Relaxed structures from a DFT study of a regular Si-O bond near the interface of HfO2/SiO2 on Si0.75Ge0.25(001) strained to Si

They can include metastable forms and reference structures, such as a clean host or a free molecule. Learned potentials proposed many of the starting structures, and made any amorphous part.

A reaction's end (Ge22H7Hf33NO130Si100), relaxed in r2SCAN:
293
Lattice="10.8885 0 0 0 10.8885 0 1.0626 -0.3853 38.1647" pbc="T T T"
O 2.773 2.846 0.071
O 8.232 8.218 0.1
Si 3.994 3.926 0.209
Si 9.418 9.332 0.175
Si 3.982 9.456 0.229
Si 1.54 1.812 0.323
Si 1.933 7.115 0.289
Si 7.146 7.044 0.373
Si 7.45 1.866 0.476
Si 9.078 3.642 0.455
Ge 2.764 0.122 1.514
Si 0.171 8.199 1.474
Si 8.46 0.12 1.611
Si 5.614 2.839 1.581
Si 3.016 5.576 1.622
Ge 5.507 8.248 1.568
Ge 10.885 2.828 1.732
Ge 8.239 5.459 1.705
Si 4.216 1.452 2.9
Si 9.725 6.87 2.93
Si 1.438 9.599 2.932
Ge 6.927 9.694 2.905
Ge 1.475 4.296 2.954
Si 9.692 1.376 3.146
Si 6.838 4.171 3.099
Si 4.264 6.895 3.076
Si 5.529 0.117 4.321
Ge 2.844 2.817 4.302
Ge 8.3 8.247 4.283
Si 2.826 8.282 4.326
Si 0.177 0.035 4.43
Si 8.262 2.795 4.388
Si 11.006 5.59 4.391
Si 5.57 5.557 4.472
Si 1.497 1.463 5.749
Si 6.879 1.45 5.698
Si 4.161 4.19 5.723
Si 9.642 4.189 5.729
Si 1.47 6.943 5.705
Si 4.191 9.641 5.714
Si 9.627 9.609 5.706
Si 6.949 6.932 5.768
Si 2.868 0.139 7.102
Ge 8.254 0.093 7.079
Ge 5.508 2.8 7.078
Si 11.004 2.829 7.101
Ge 2.804 5.562 7.096
Si 8.311 5.576 7.104
Ge 10.942 8.235 7.093
Si 5.555 8.289 7.106
Ge 6.881 4.233 8.446
Ge 1.42 9.684 8.434
Si 4.181 1.47 8.526
Si 9.62 1.485 8.453
Si 1.439 4.204 8.496
Si 4.198 6.916 8.466
Si 9.615 6.893 8.544
Si 6.896 9.635 8.501
Si 10.92 0.124 9.829
Si 2.838 2.892 9.849
Ge 2.783 8.266 9.813
Si 5.574 0.132 9.868
Ge 8.252 2.847 9.852
Si 10.986 5.545 9.897
Si 5.505 5.555 9.857
Si 8.241 8.276 9.877
Si 1.42 1.515 11.076
Si 4.167 9.644 11.12
Si 9.595 4.219 11.24
Si 6.859 6.894 11.195
Si 9.582 9.662 11.25
Si 6.884 1.519 11.276
Si 4.185 4.228 11.303
Si 1.44 6.921 11.261
Ge 2.818 0.188 12.407
Ge 10.949 2.776 12.529
Ge 5.401 8.21 12.52
Si 8.22 0.153 12.62
Ge 8.222 5.582 12.643
Si 10.965 8.302 12.6
Si 5.557 2.87 12.703
Si 2.834 5.634 12.653
Si 1.521 9.697 13.814
Si 4.13 1.456 13.937
Ge 1.405 4.244 13.904
Ge 6.698 9.7 13.862
Si 9.648 1.4 14.011
Si 9.571 7.039 14.011
Si 6.897 4.212 14.147
Si 4.108 6.968 14.15
Si 2.547 2.624 15.16
Si 10.717 5.402 15.222
Si 7.941 8.27 15.195
Si 4.904 10.535 15.222
Si 0.456 0.29 15.26
Si 8.625 3.045 15.302
Si 3.138 8.853 15.269
Si 5.804 5.914 15.426
O 1.449 1.523 15.674
O 6.867 7.122 15.701
O 9.669 4.236 15.759
H 0.564 5.989 16.358
O 3.195 3.242 16.519
N 8.365 9.327 16.492
H 7.953 10.251 16.48
H 5.339 0.022 16.601
O 8.261 2.196 16.664
O 11.167 10.392 16.706
O 2.371 8.703 16.751
O 5.303 5.461 16.917
H 9.306 9.388 16.853
O 8.738 6.955 17.616
H 8.091 7.674 17.58
Si 1.196 9.406 17.641
Si 2.845 3.197 18.096
O 6.722 3.593 18.127
Si 8.065 2.695 18.196
O 11.028 8.338 18.236
O 1.326 3.719 18.326
Si 5.512 4.646 18.29
O 9.465 3.412 18.641
O 10.733 5.797 18.587
Si 9.962 7.19 18.637
O 2.94 1.691 18.664
O 4.067 4.05 18.753
O 1.9 10.186 18.873
Si 10.834 4.247 18.995
O 7.671 1.458 19.151
O 6.034 5.572 19.515
Si 2.202 0.678 19.677
O 0.762 1.339 20.099
O 9.254 7.558 20.062
O 6.909 9.986 20.181
Si 7.747 0.484 20.441
O 9.351 0.212 20.635
O 10.96 4.307 20.591
O 3.083 0.462 21.01
Si 6.496 5.127 21.009
Si 10.606 0.991 21.269
O 7.956 4.478 21.253
Hf 6.143 8.716 21.486
O 5.388 4.093 21.628
Si 9.329 7.893 21.626
O 7.251 1.136 21.829
O 6.509 6.575 21.751
O 3.333 5.68 21.855
O 10.391 8.963 22
Hf 9.798 4.34 22.105
O 4.288 8.135 22.056
O 10.125 2.29 22.19
O 2.943 3.055 22.296
O 1.667 7.671 22.311
Si 3.972 4.28 22.362
O 7.94 8.453 22.352
O 11.36 0.251 22.503
O 9.486 6.482 22.459
Si 3.122 7.122 22.546
O 5.571 10.159 22.752
Hf 3.203 0.981 22.923
O 11.375 4.737 23.386
Hf 0.86 9.19 23.375
O 2.765 9.888 23.467
Hf 7.644 6.539 23.6
Hf 6.686 0.772 23.704
O 4.976 1.832 23.728
O 1.72 1.781 23.981
O 3.922 4.49 24.03
O 6.539 4.897 24.03
Hf 10.556 1.474 24.175
O 8.512 1.886 24.242
O 8.934 4.756 24.211
O 3.434 7.125 24.225
O 5.958 7.515 24.29
Hf 4.56 9.118 24.323
Hf 1.935 3.781 24.411
Hf 10.501 5.981 24.932
O 11.571 7.76 24.863
O 10.749 10.525 24.918
O 8.808 7.39 25.019
O 6.305 10.082 25.082
Hf 7.575 3.509 25.238
Hf 5.101 5.821 25.189
O 3.79 0.268 25.282
O 11.078 2.995 25.473
O 6.637 1.597 25.723
O 1.447 5.416 25.689
Hf 4.597 2.113 25.885
O 2.797 2.962 26.135
O 5.651 3.927 26.149
Hf 2.24 7.252 26.221
O 3.789 8.707 26.217
O 6.77 6.195 26.517
O 3.829 5.949 26.71
O 8.672 9.711 26.712
O 9.866 5.935 26.814
Hf 6.898 10.59 26.946
O 1.519 0.709 27.046
Hf 8.361 7.525 26.996
Hf 10.59 10.353 26.988
O 8.06 3.693 27.122
O 1.353 9.058 27.064
Hf 3.089 10.412 27.098
O 9.979 1.381 27.224
Hf 1.005 2.647 27.372
O 4.748 0.858 27.553
O 6.547 8.769 27.743
Hf 6.57 4.859 28.097
O 10.039 7.896 28.21
O 2.023 6.853 28.274
O 7.32 1.075 28.385
O 10.448 3.846 28.399
O 2.285 3.742 28.53
Hf 8.939 2.427 28.575
O 4.95 3.648 28.68
Hf 3.452 5.405 28.703
O 8.087 6.117 28.744
Hf 10.018 5.789 28.939
O 5.286 6.348 29.044
O 2.829 9.665 29.065
O 10.675 10.278 29.062
Hf 0.898 8.453 29.17
Hf 5.639 1.832 29.385
O 0.963 1.806 29.531
O 7.346 3.402 29.589
Hf 5.797 8.292 29.569
O 5.455 10.449 29.855
O 3.767 1.465 30.082
O 11.126 6.879 30.3
Hf 2.386 2.916 30.398
O 9.325 1.83 30.474
O 7.421 8.172 30.532
O 2.941 5.068 30.58
Hf 3.652 10.327 30.712
Hf 10.935 0.433 30.778
O 9.565 4.629 30.898
O 4.437 8.431 31.075
O 0.951 9.313 31.075
O 5.873 2.466 31.418
Hf 7.956 3.199 31.577
O 1.977 0.816 31.778
O 1.068 3.643 31.834
Si 10.593 4.466 32.123
Si 7.734 8.354 32.106
O 7.08 4.889 32.216
O 3.508 3.328 32.261
Hf 11.183 7.821 32.316
O 2.406 7.172 32.436
O 9.189 7.779 32.371
O 9.901 0.043 32.464
O 7.486 9.897 32.493
Hf 2.528 5.143 32.642
Si 4.851 2.561 32.686
O 7.818 1.653 32.798
O 11.248 5.768 32.805
O 6.508 7.543 32.903
O 3.235 9.799 32.884
Si 8.424 0.198 33.099
O 4.288 1.075 33.067
O 4.726 5.899 33.104
Hf 4.069 7.91 33.133
Si 2.772 0.437 33.171
O 9.739 3.558 33.207
Si 6.376 5.891 33.234
O 5.451 3.305 34.007
O 11.2 8.715 34.084
O 1.924 0.755 34.471
O 2.433 5.165 34.603
O 7.184 5.797 34.645
O 8.252 0.036 34.723
Si 9.957 3.417 34.871
O 3.417 7.575 34.986
O 11.487 2.869 35.188
O 8.76 2.494 35.406
O 9.629 4.901 35.406
O 9.249 7.458 35.375
O 3.47 2.532 35.468
Si 5.095 2.793 35.53
Si 10.743 8.137 35.51
Si 1.936 1.955 35.572
Si 8.481 6.048 35.598
Si 2.421 6.429 35.608
Si 7.778 1.226 35.708
O 6.165 1.554 35.67
O 11.805 6.976 35.88
O 10.781 9.229 36.743
O 5.414 3.808 36.766
O 1.816 1.286 37.038
O 2.807 5.864 37.085
O 7.848 5.995 37.091
O 8.087 0.778 37.217
H 5.68 9.644 37.178
H 10.647 3.688 37.304
O 3.914 7.982 37.938

A reaction's end (Ge22H7Hf33NO130Si100), relaxed in r2SCAN:
293
Lattice="10.8885 0 0 0 10.8885 0 1.0626 -0.3853 38.1647" pbc="T T T"
O 2.851 2.77 0.085
O 8.32 8.139 0.13
Si 4.058 3.866 0.219
Si 9.485 9.274 0.195
Si 1.602 1.752 0.327
Si 2.009 7.063 0.29
Si 4.081 9.395 0.277
Si 7.213 6.984 0.398
Si 7.513 1.806 0.484
Si 9.153 3.576 0.483
Ge 2.838 0.062 1.54
Si 0.255 8.144 1.495
Si 8.527 0.057 1.632
Si 5.688 2.78 1.605
Si 3.082 5.512 1.635
Ge 5.598 8.186 1.627
Ge 8.314 5.394 1.731
Ge 0.076 2.76 1.764
Si 4.306 1.381 2.935
Ge 1.569 4.217 2.992
Si 9.819 6.796 2.957
Si 1.531 9.527 2.967
Ge 7.031 9.62 2.965
Si 6.926 4.096 3.132
Si 4.346 6.812 3.107
Si 9.777 1.298 3.172
Ge 8.414 8.166 4.343
Si 5.625 0.048 4.369
Ge 2.944 2.743 4.352
Si 8.357 2.719 4.424
Si 0.214 5.514 4.43
Si 2.923 8.205 4.366
Si 0.27 -0.039 4.466
Si 5.662 5.479 4.511
Si 1.601 1.375 5.798
Si 6.988 1.373 5.751
Si 4.269 4.112 5.781
Si 9.747 4.102 5.775
Si 7.054 6.838 5.819
Si 1.578 6.859 5.752
Si 9.753 9.525 5.771
Si 4.298 9.555 5.764
Ge 8.368 0.009 7.134
Ge 5.624 2.725 7.14
Si 2.979 0.05 7.16
Si 0.222 2.739 7.155
Ge 2.918 5.488 7.159
Si 8.423 5.48 7.165
Si 5.67 8.202 7.162
Ge 11.081 8.154 7.166
Si 9.749 1.377 8.522
Si 1.555 4.111 8.547
Ge 7.012 4.128 8.534
Si 4.329 6.826 8.542
Ge 1.582 9.574 8.536
Si 4.306 1.378 8.582
Si 9.736 6.805 8.595
Si 7.021 9.542 8.56
Si 5.703 0.038 9.931
Si 11.051 0.008 9.906
Ge 8.371 2.708 9.944
Si 2.963 2.799 9.898
Si 5.646 5.475 9.941
Si 11.106 5.454 9.948
Si 8.373 8.188 9.941
Ge 2.974 8.183 9.95
Si 1.568 1.401 11.129
Si 9.712 4.119 11.284
Si 1.574 6.815 11.322
Si 6.999 6.832 11.289
Si 9.709 9.55 11.347
Si 4.385 9.569 11.284
Si 7.014 1.354 11.394
Si 4.325 4.12 11.355
Ge 2.971 0.112 12.51
Ge 11.072 2.665 12.539
Si 2.99 5.54 12.696
Ge 8.342 5.475 12.7
Ge 5.695 8.198 12.745
Si 11.106 8.185 12.68
Si 8.35 -0.016 12.791
Si 5.677 2.742 12.767
Ge 1.578 4.078 13.878
Si 1.655 9.6 13.877
Si 4.301 1.338 14.077
Si 9.784 1.323 14.057
Si 9.757 6.849 14.078
Si 6.997 4.105 14.183
Si 4.249 6.915 14.18
Ge 7.052 9.53 14.343
Si 2.654 2.512 15.228
Si 10.937 5.214 15.232
Si 0.559 0.186 15.297
Si 8.735 2.962 15.328
Si 3.27 8.772 15.349
Si 5.068 10.419 15.396
Si 5.848 5.774 15.457
Si 8.271 7.841 15.623
O 1.581 1.386 15.738
O 9.838 4.101 15.797
O 7.066 6.776 15.903
H 0.824 5.822 16.333
O 3.076 3.312 16.576
O 8.229 2.167 16.667
O 11.211 10.263 16.712
H 5.302 -0.049 16.811
O 2.499 8.653 16.836
O 5.11 5.462 16.886
O 8.921 8.091 17.116
Si 1.292 9.376 17.681
O 6.492 3.555 17.935
Si 7.881 2.735 18.145
Si 2.603 3.378 18.122
O 10.071 5.93 18.148
O 1.085 3.983 18.244
Si 5.333 4.632 18.251
Si 9.804 7.513 18.362
O 11.236 8.271 18.388
O 9.234 3.506 18.632
H 5.449 8.156 18.64
O 2.699 1.898 18.738
O 3.845 4.215 18.783
Si 10.519 4.51 18.814
O 2.016 10.258 18.837
O 7.448 1.582 19.157
H 4.119 8.93 19.193
O 5.976 5.521 19.441
N 4.817 8.226 19.432
H 4.335 7.334 19.502
Si 2.088 0.76 19.694
O 9.005 7.746 19.775
O 0.585 1.27 20.046
O 6.684 10.158 20.15
Si 7.545 0.608 20.435
O 10.725 4.75 20.385
O 9.14 0.302 20.587
O 2.951 0.553 21.032
Si 6.373 5.16 20.979
Si 10.407 1.049 21.22
O 7.82 4.516 21.251
Si 9.154 7.996 21.38
Hf 5.91 8.803 21.362
O 5.259 4.125 21.581
O 6.318 6.635 21.668
O 7.097 1.269 21.828
O 3.264 5.766 21.824
O 10.32 8.956 21.768
Hf 9.711 4.474 22.001
O 10.053 2.431 22.065
O 7.783 8.548 22.146
O 9.291 6.581 22.225
O 4.134 8.238 22.205
O 2.826 3.133 22.315
O 1.535 7.688 22.314
Si 3.871 4.349 22.351
O 11.047 0.28 22.493
Si 2.985 7.161 22.589
O 5.314 10.326 22.7
Hf 3.153 1.006 22.962
O 11.291 4.824 23.307
Hf 0.664 9.226 23.296
Hf 7.542 6.639 23.477
O 2.542 9.955 23.472
Hf 6.546 0.842 23.681
O 4.884 1.975 23.749
O 1.59 1.801 23.904
O 3.824 4.583 24.006
O 6.458 4.995 23.977
Hf 10.428 1.529 24.122
O 8.849 4.852 24.097
O 8.407 1.972 24.174
O 5.861 7.583 24.247
Hf 1.832 3.813 24.337
O 3.303 7.154 24.251
Hf 4.441 9.171 24.26
O 11.441 7.812 24.825
Hf 10.409 6.02 24.898
O 8.703 7.434 24.941
O 10.616 10.584 24.889
O 6.227 10.119 25.015
O 3.721 0.33 25.209
Hf 7.497 3.591 25.165
Hf 5.025 5.895 25.16
O 10.986 3.063 25.417
O 1.353 5.461 25.644
O 6.565 1.647 25.697
Hf 4.529 2.187 25.885
O 2.704 3.002 26.066
O 5.58 3.991 26.09
Hf 2.141 7.297 26.174
O 3.696 8.76 26.174
O 6.687 6.245 26.499
O 3.745 5.999 26.682
O 8.591 9.747 26.678
O 9.758 5.973 26.768
Hf 6.806 -0.263 26.89
Hf 8.279 7.564 26.939
Hf 10.509 10.4 26.945
O 1.443 0.757 26.997
O 1.264 9.1 27.028
O 7.983 3.731 27.063
Hf 3.01 10.453 27.05
O 9.915 1.433 27.186
Hf 0.929 2.698 27.316
O 4.68 0.865 27.51
O 6.472 8.803 27.706
Hf 6.498 4.889 28.058
O 1.936 6.887 28.242
O 9.96 7.92 28.178
O 7.255 1.104 28.338
O 10.375 3.891 28.359
Hf 8.863 2.469 28.529
O 2.226 3.773 28.485
O 4.893 3.64 28.613
Hf 3.367 5.454 28.659
O 8.009 6.147 28.719
Hf 9.939 5.833 28.909
O 5.214 6.366 29.015
O 2.761 9.702 29.016
O 10.605 10.314 29.03
Hf 0.82 8.491 29.132
Hf 5.587 1.847 29.358
O 0.914 1.844 29.505
Hf 5.754 8.311 29.541
O 7.287 3.439 29.561
O 5.397 10.466 29.824
O 3.717 1.484 30.055
O 11.052 6.918 30.274
O 9.265 1.855 30.428
Hf 2.347 2.946 30.36
O 2.895 5.088 30.547
O 7.373 8.195 30.519
Hf 10.887 0.469 30.739
Hf 3.588 10.339 30.672
O 9.526 4.641 30.895
O 4.388 8.446 31.041
O 0.914 9.341 31.041
O 5.841 2.477 31.395
Hf 7.917 3.217 31.548
O 1.937 0.835 31.76
O 1.044 3.663 31.813
Si 10.565 4.48 32.112
Si 7.7 8.386 32.089
O 3.491 3.355 32.233
O 7.064 4.904 32.226
Hf 11.153 7.845 32.291
O 9.872 0.07 32.434
O 2.381 7.188 32.416
O 9.16 7.824 32.358
O 7.451 9.931 32.472
Hf 2.501 5.159 32.617
Si 4.824 2.576 32.67
O 7.798 1.685 32.79
O 11.222 5.79 32.78
O 6.488 7.568 32.901
O 3.201 9.814 32.856
O 4.254 1.094 33.048
Si 8.399 0.224 33.078
Si 2.74 0.453 33.146
O 4.714 5.92 33.096
Hf 4.044 7.928 33.107
O 9.745 3.563 33.213
Si 6.364 5.916 33.238
O 5.436 3.298 34.001
O 11.192 8.701 34.084
O 1.918 0.761 34.467
O 2.428 5.169 34.582
O 8.256 0.042 34.704
O 7.178 5.822 34.652
Si 9.969 3.415 34.872
O 3.408 7.586 34.97
O 11.498 2.866 35.211
O 8.78 2.487 35.418
O 9.63 4.895 35.416
O 9.253 7.452 35.395
O 3.481 2.527 35.484
Si 5.108 2.78 35.527
Si 10.753 8.12 35.515
Si 1.948 1.946 35.582
Si 8.482 6.043 35.607
Si 2.432 6.425 35.596
Si 7.798 1.219 35.71
O 6.185 1.546 35.669
O 11.814 6.957 35.885
O 5.445 3.778 36.777
O 10.814 9.199 36.763
O 1.856 1.26 37.049
O 2.846 5.856 37.068
O 7.87 5.971 37.112
O 8.121 0.755 37.217
H 5.797 9.584 37.237
H 10.72 3.632 37.334
O 4.028 7.912 37.968

A reaction's end (Ge22H7Hf33NO130Si100), relaxed in r2SCAN:
293
Lattice="10.8885 0 0 0 10.8885 0 1.0626 -0.3853 38.1647" pbc="T T T"
O 2.787 2.846 0.076
O 8.25 8.211 0.112
Si 3.999 3.937 0.206
Si 9.422 9.34 0.178
Si 4.006 9.455 0.22
Si 1.551 1.815 0.324
Si 1.945 7.123 0.291
Si 9.096 3.644 0.45
Si 7.157 7.045 0.382
Si 7.46 1.872 0.478
Ge 2.787 0.124 1.501
Si 0.189 8.213 1.469
Si 8.476 0.127 1.612
Si 5.63 2.854 1.577
Si 3.031 5.584 1.621
Ge 5.526 8.256 1.571
Ge 10.903 2.834 1.734
Ge 8.262 5.46 1.701
Si 4.242 1.454 2.888
Si 9.753 6.872 2.92
Si 1.468 9.603 2.922
Ge 6.952 9.696 2.903
Ge 1.499 4.297 2.95
Si 9.717 1.377 3.142
Si 6.865 4.173 3.094
Si 4.289 6.895 3.072
Si 5.557 0.122 4.312
Ge 2.873 2.818 4.29
Ge 8.331 8.247 4.274
Si 2.856 8.285 4.316
Si 0.211 0.038 4.418
Si 8.291 2.796 4.379
Si 0.146 5.593 4.382
Si 5.602 5.56 4.463
Si 6.914 1.448 5.686
Si 1.533 1.462 5.737
Si 4.196 4.189 5.709
Si 9.677 4.186 5.717
Si 1.506 6.943 5.692
Si 4.226 9.639 5.701
Si 9.666 9.608 5.69
Si 6.987 6.929 5.758
Si 2.907 0.137 7.086
Ge 8.297 0.093 7.061
Ge 5.544 2.798 7.059
Si 11.043 2.828 7.086
Ge 2.846 5.566 7.08
Si 8.351 5.571 7.092
Ge 10.981 8.234 7.075
Si 5.595 8.288 7.09
Si 9.666 1.479 8.438
Ge 6.923 4.221 8.427
Ge 1.466 9.675 8.414
Si 4.226 1.465 8.505
Si 1.486 4.202 8.473
Si 4.246 6.913 8.452
Si 9.664 6.888 8.523
Si 6.947 9.63 8.478
Si 5.628 0.126 9.838
Si 10.97 0.114 9.807
Ge 8.293 2.836 9.835
Si 2.891 2.893 9.82
Si 5.558 5.548 9.838
Ge 2.834 8.266 9.797
Si 11.04 5.544 9.872
Si 8.292 8.27 9.851
Si 1.478 1.51 11.038
Si 4.229 9.643 11.095
Si 9.64 4.221 11.202
Si 1.503 6.909 11.24
Si 6.92 6.885 11.171
Si 9.635 9.647 11.225
Si 6.932 1.498 11.26
Si 4.243 4.217 11.281
Ge 2.9 0.211 12.371
Ge 10.992 2.77 12.468
Ge 5.458 8.196 12.489
Si 8.27 0.123 12.599
Si 2.903 5.625 12.634
Ge 8.286 5.581 12.625
Si 11.028 8.291 12.57
Si 5.616 2.86 12.683
Si 1.605 9.694 13.736
Ge 1.455 4.218 13.838
Si 4.198 1.461 13.941
Ge 6.765 9.654 13.855
Si 9.701 1.398 13.952
Si 9.661 7.015 14.001
Si 6.967 4.195 14.117
Si 4.198 6.947 14.134
Si 2.583 2.631 15.136
Si 0.52 0.288 15.152
Si 10.806 5.362 15.203
Si 8.005 8.203 15.184
Si 3.212 8.844 15.196
Si 4.974 10.518 15.195
Si 8.691 3.026 15.271
Si 5.89 5.873 15.429
O 1.502 1.504 15.633
O 9.74 4.21 15.744
O 7.007 7.027 15.76
H 0.683 5.933 16.327
O 3.131 3.337 16.492
N 8.462 9.238 16.501
H 5.397 -0.017 16.584
O 8.302 2.169 16.618
H 9.438 9.492 16.616
H 7.906 10.081 16.594
O 11.162 10.342 16.556
O 2.426 8.697 16.659
O 5.373 5.387 16.901
Si 1.204 9.373 17.498
H 8.275 8.265 17.828
O 11.065 8.252 18.013
Si 2.777 3.275 18.072
O 6.661 3.422 18.114
Si 8.065 2.612 18.162
O 1.273 3.857 18.314
Si 5.528 4.561 18.277
O 10.371 5.8 18.386
O 2.837 1.741 18.561
O 8.463 7.608 18.556
O 9.421 3.374 18.651
O 4.04 4.074 18.732
O 1.84 10.196 18.723
Si 10.019 7.314 18.815
Si 10.726 4.327 18.932
O 7.781 1.346 19.105
Si 2.148 0.67 19.547
O 6.136 5.46 19.485
O 0.713 1.325 20.017
O 6.941 9.957 20.135
Si 7.776 0.432 20.444
O 10.24 7.567 20.396
O 10.878 4.467 20.525
O 9.373 0.15 20.759
O 3.048 0.345 20.833
Si 6.429 5.11 21.038
Si 10.653 0.984 21.268
Hf 6.152 8.582 21.318
O 7.952 4.76 21.519
O 5.372 4.02 21.591
O 7.199 1.152 21.768
O 3.043 2.92 21.801
O 3.262 5.649 21.797
O 6.156 6.504 21.792
Si 9.599 7.866 21.818
O 7.98 8.042 21.958
O 4.239 8.157 22.026
O 10.171 2.298 22.164
Si 3.884 4.193 22.216
Hf 9.895 4.358 22.16
O 1.638 7.758 22.32
O 0.696 0.293 22.432
Si 3.078 7.102 22.491
O 10.148 9.111 22.601
Hf 2.991 1.065 22.69
O 9.718 6.479 22.702
O 5.942 9.871 22.757
Hf 7.613 6.382 23.432
O 2.922 9.963 23.441
O 11.399 4.726 23.459
Hf 0.973 9.274 23.502
Hf 6.649 0.72 23.639
O 4.837 1.57 23.634
O 1.68 2.08 23.839
O 3.815 4.3 23.911
O 6.493 4.791 24.015
Hf 10.587 1.565 24.214
O 8.515 1.83 24.226
O 8.919 4.686 24.208
O 3.4 7.026 24.162
Hf 4.61 8.976 24.196
O 5.961 7.392 24.265
Hf 1.899 3.917 24.695
Hf 10.4 6.069 24.902
O 8.641 7.334 24.946
O 11.565 7.813 24.908
O 10.905 -0.234 24.979
O 6.035 10.136 25.143
Hf 7.536 3.458 25.239
Hf 5.063 5.735 25.162
O 3.357 0.47 25.439
O 6.561 1.602 25.622
O 11.039 2.971 25.589
Hf 4.489 2.032 25.806
O 1.282 5.496 25.83
O 5.578 3.898 26.144
O 3.706 8.746 26.103
O 2.749 2.995 26.286
Hf 2.209 7.294 26.274
O 6.646 6.195 26.526
O 8.596 9.73 26.608
O 3.748 5.91 26.674
O 9.714 5.968 26.78
Hf 8.254 7.526 26.938
Hf 6.81 10.607 26.948
Hf 10.51 10.354 27.032
O 7.976 3.684 27.131
O 1.298 9.069 27.108
Hf 3.018 10.425 27.121
O 1.422 0.697 27.276
O 9.885 1.371 27.28
O 4.761 0.831 27.521
Hf 0.932 2.621 27.504
O 6.506 8.786 27.751
Hf 6.483 4.855 28.083
O 9.971 7.926 28.169
O 2.014 6.896 28.317
O 7.252 1.088 28.376
O 10.346 3.873 28.417
Hf 8.855 2.441 28.604
O 2.176 3.778 28.621
O 4.867 3.665 28.698
Hf 3.394 5.41 28.728
O 7.987 6.139 28.735
Hf 9.914 5.82 28.916
O 5.212 6.367 29.038
O 2.754 9.639 29.13
O 10.577 10.283 29.101
Hf 0.825 8.468 29.194
Hf 5.568 1.842 29.371
O 0.86 1.85 29.62
O 7.26 3.409 29.603
Hf 5.755 8.294 29.581
O 5.403 10.449 29.851
O 3.696 1.46 30.062
O 11.029 6.888 30.293
O 9.224 1.824 30.503
Hf 2.337 2.919 30.455
O 2.936 5.073 30.622
O 7.37 8.168 30.559
Hf 3.611 10.327 30.729
Hf 10.856 0.435 30.817
O 9.49 4.63 30.918
O 4.415 8.436 31.104
O 11.741 9.321 31.105
O 5.802 2.464 31.42
Hf 7.881 3.201 31.591
O 1.925 0.82 31.8
O 1.015 3.668 31.866
Si 10.524 4.476 32.136
Si 7.67 8.365 32.133
O 7.018 4.897 32.236
O 3.446 3.319 32.311
Hf 11.114 7.821 32.333
O 2.35 7.177 32.446
O 9.124 7.797 32.413
O 9.833 0.068 32.508
O 7.417 9.912 32.506
Si 4.801 2.554 32.703
Hf 2.468 5.151 32.663
O 7.737 1.669 32.837
O 11.179 5.778 32.821
O 6.45 7.552 32.937
O 3.177 9.795 32.897
Si 8.348 0.213 33.123
O 4.245 1.063 33.078
O 4.675 5.9 33.142
Hf 4.018 7.911 33.143
Si 2.724 0.434 33.186
O 9.688 3.555 33.225
Si 6.325 5.898 33.26
O 5.419 3.296 34.017
O 11.168 8.713 34.1
O 1.891 0.754 34.494
O 2.375 5.173 34.625
O 8.185 0.033 34.746
O 7.148 5.802 34.665
Si 9.919 3.414 34.883
O 3.366 7.588 35.003
O 11.45 2.867 35.202
O 8.728 2.491 35.432
O 9.595 4.899 35.422
O 9.217 7.462 35.395
O 3.436 2.547 35.482
Si 5.062 2.803 35.542
Si 10.71 8.142 35.526
Si 1.905 1.962 35.583
Si 8.45 6.05 35.61
Si 2.38 6.438 35.625
Si 7.737 1.229 35.731
O 6.126 1.563 35.71
O 11.767 6.983 35.918
O 10.758 9.248 36.746
O 5.393 3.833 36.764
O 1.803 1.294 37.054
O 2.789 5.87 37.096
O 7.83 5.998 37.11
O 8.065 0.774 37.236
H 5.707 9.635 37.168
H 10.671 3.696 37.304
O 3.941 7.976 37.935
